Relaxed crystal structures

Cs2CaCrF6 (P4/mmm), relaxed in r2SCAN+U:
{"group": "P4/mmm", "cell": {"a": 6.092, "c": 4.629}, "sites": [["Ca", "1a", 0, 0, 0], ["Cr", "1c", 0.5, 0.5, 0], ["Cs", "2e", 0, 0.5, 0.5], ["F", "4j", 0.2623, 0.2623, 0], ["F", "1b", 0, 0, 0.5], ["F", "1d", 0.5, 0.5, 0.5]]}

NaCaCrF6 (P-31c), relaxed in r2SCAN+U:
{"group": "P-31c", "cell": {"a": 5.409, "c": 9.462}, "sites": [["Ca", "2b", 0, 0, 0], ["Na", "2c", "1/3", "2/3", 0.25], ["Cr", "2d", "2/3", "1/3", 0.25], ["F", "12i", 0.3699, 0.0457, 0.1353]]}

AgCaCrF6 (P-31c), relaxed in r2SCAN+U:
{"group": "P-31c", "cell": {"a": 5.626, "c": 9.219}, "sites": [["Ca", "2b", 0, 0, 0], ["Ag", "2c", "1/3", "2/3", 0.25], ["Cr", "2d", "2/3", "1/3", 0.25], ["F", "12i", 0.375, 0.068, 0.1301]]}

NaCaCrF6 (P312), relaxed in r2SCAN+U:
{"group": "P312", "cell": {"a": 5.378, "c": 4.787}, "sites": [["Ca", "1a", 0, 0, 0], ["Na", "1d", "1/3", "2/3", 0.5], ["Cr", "1f", "2/3", "1/3", 0.5], ["F", "6l", 0.3681, 0.0431, 0.2732]]}

NaCaCrF6 (P6322), relaxed in r2SCAN+U:
{"group": "P6_322", "cell": {"a": 5.313, "c": 9.958}, "sites": [["Ca", "2a", 0, 0, 0], ["Na", "2c", "1/3", "2/3", 0.25], ["Cr", "2d", "2/3", "1/3", 0.25], ["F", "12i", 0.3655, 0.0448, 0.1392]]}

NaCaCrF6 (P6322), relaxed in PBEsol:
{"group": "P6_322", "cell": {"a": 5.319, "c": 9.908}, "sites": [["Ca", "2a", 0, 0, 0], ["Na", "2c", "1/3", "2/3", 0.25], ["Cr", "2d", "2/3", "1/3", 0.25], ["F", "12i", 0.3664, 0.0481, 0.1387]]}

NaCaCrF6 (P-31c), relaxed in PBEsol:
{"group": "P-31c", "cell": {"a": 5.41, "c": 9.44}, "sites": [["Ca", "2b", 0, 0, 0], ["Na", "2c", "1/3", "2/3", 0.25], ["Cr", "2d", "2/3", "1/3", 0.25], ["F", "12i", 0.3704, 0.0487, 0.135]]}
